Relaxed surfaces of Ta4Fe3 (P6/mmm)

Miller indices refer to the conventional cell with roughly a = 4.9 Å, c = 5.1 Å. A slab's termination, or an adsorbate's site, needn't be the most stable one. Unless it was free, the lattice is the bulk crystal's, which may come from another functional.

A (11-20) slab (12 Fe and 16 Ta atoms, net moment 22.2 μB), relaxed in r2SCAN:
28
Lattice="5.0846 0 0 0 8.4513 0 0 0 24.6587" pbc="T T F"
Fe 2.542 6.348 7.521
Fe 2.542 4.208 8.611
Ta 0 2.839 8.739
Ta 0 5.646 8.702
Ta 1.249 0.004 8.779
Ta 3.835 0.004 8.779
Fe 2.542 2.111 9.8
Fe 2.542 6.339 9.897
Fe 2.542 0.011 11.128
Ta 0 1.422 11.096
Ta 1.255 4.21 11.102
Ta 3.829 4.21 11.102
Ta 0 7.016 11.117
Fe 2.542 2.113 12.335
Fe 2.542 6.338 12.324
Ta 0 2.79 13.542
Fe 2.542 4.237 13.531
Ta 0 5.648 13.562
Ta 1.255 8.436 13.556
Ta 3.829 8.436 13.556
Fe 2.542 2.114 14.762
Fe 2.542 6.337 14.858
Ta 1.249 4.23 15.88
Ta 3.835 4.23 15.88
Ta 0 7.065 15.92
Ta 0 1.421 15.957
Fe 2.542 8.433 16.048
Fe 2.542 2.123 17.138

A (11-20) slab with F added as an adsorbate (1 F, 24 Fe and 32 Ta atoms, net moment 45.1 μB), relaxed in r2SCAN with the first 30 atoms held:
57
Lattice="5.0846 8.4513 0 -5.0846 8.4513 0 0 0 24.6587" pbc="T T F"
Fe -2.542 6.348 6.271
Fe 2.542 6.348 6.271
Fe -2.542 12.659 7.361
Fe 2.542 12.659 7.361
Ta 0 2.839 7.489
Ta 0 5.646 7.452
Ta -3.835 8.456 7.529
Ta -1.249 8.456 7.529
Ta 1.249 8.456 7.529
Ta 3.835 8.456 7.529
Ta 0 11.29 7.489
Ta 0 14.098 7.452
Fe -2.542 6.339 8.647
Fe 2.542 6.339 8.647
Fe -2.542 10.562 8.55
Fe 2.542 10.562 8.55
Ta 0 1.422 9.846
Ta 0 9.873 9.846
Ta -1.255 4.21 9.852
Ta 1.255 4.21 9.852
Ta 0 7.016 9.867
Fe -2.542 8.462 9.878
Fe 2.542 8.462 9.878
Ta -1.255 12.662 9.852
Ta 1.255 12.662 9.852
Ta 0 15.467 9.867
Fe -2.542 6.338 11.074
Fe 2.542 6.338 11.074
Fe -2.542 10.564 11.085
Fe 2.542 10.564 11.085
Ta 0 2.79 12.288
Ta 0 5.651 12.308
Ta -3.832 8.431 12.305
Ta -1.256 8.443 12.301
Ta 1.256 8.443 12.301
Ta 3.832 8.431 12.305
Ta 0 11.246 12.302
Fe -2.536 12.684 12.284
Fe 2.536 12.684 12.284
Ta 0 14.097 12.351
Fe -2.554 10.562 13.506
Fe 2.553 10.562 13.506
Fe -2.542 6.334 13.583
Fe 2.542 6.334 13.583
Ta -1.255 4.246 14.611
Ta 1.255 4.246 14.611
Ta 0 1.429 14.703
Ta 0 7.073 14.664
Ta 0 9.876 14.707
Ta -1.263 12.634 14.663
Ta 1.262 12.634 14.663
Ta 0 15.526 14.705
Fe -2.549 8.425 14.778
Fe 2.549 8.425 14.778
Fe -2.547 10.548 15.894
Fe 2.547 10.548 15.894
F 0 13.895 16.099

A (11-20) slab (24 Fe and 32 Ta atoms, net moment 44.2 μB), relaxed in r2SCAN with the first 30 atoms held:
56
Lattice="5.0846 8.4513 0 -5.0846 8.4513 0 0 0 24.6587" pbc="T T F"
Fe -2.542 6.348 6.271
Fe 2.542 6.348 6.271
Fe -2.542 12.659 7.361
Fe 2.542 12.659 7.361
Ta 0 2.839 7.489
Ta 0 5.646 7.452
Ta -3.835 8.456 7.529
Ta -1.249 8.456 7.529
Ta 1.249 8.456 7.529
Ta 3.835 8.456 7.529
Ta 0 11.29 7.489
Ta 0 14.098 7.452
Fe -2.542 6.339 8.647
Fe 2.542 6.339 8.647
Fe -2.542 10.562 8.55
Fe 2.542 10.562 8.55
Ta 0 1.422 9.846
Ta 0 9.873 9.846
Ta -1.255 4.21 9.852
Ta 1.255 4.21 9.852
Ta 0 7.016 9.867
Fe -2.542 8.462 9.878
Fe 2.542 8.462 9.878
Ta -1.255 12.662 9.852
Ta 1.255 12.662 9.852
Ta 0 15.467 9.867
Fe -2.542 6.338 11.074
Fe 2.542 6.338 11.074
Fe -2.542 10.564 11.085
Fe 2.542 10.564 11.085
Ta 0 2.79 12.293
Fe -2.541 4.237 12.281
Fe 2.541 4.237 12.281
Ta 0 5.648 12.312
Ta -3.83 8.435 12.305
Ta -1.255 8.437 12.306
Ta 1.255 8.437 12.306
Ta 3.83 8.435 12.305
Ta 0 11.241 12.294
Ta 0 14.099 12.315
Fe -2.543 10.565 13.512
Fe 2.543 10.565 13.512
Fe -2.543 6.335 13.607
Fe 2.543 6.335 13.607
Ta -1.25 4.233 14.629
Ta 1.25 4.233 14.629
Ta -1.25 12.674 14.633
Ta 1.25 12.674 14.633
Ta 0 1.419 14.703
Ta 0 7.06 14.671
Ta 0 9.868 14.709
Ta 0 15.513 14.67
Fe -2.542 8.429 14.799
Fe 2.542 8.429 14.799
Fe -2.53 10.565 15.89
Fe 2.53 10.565 15.89
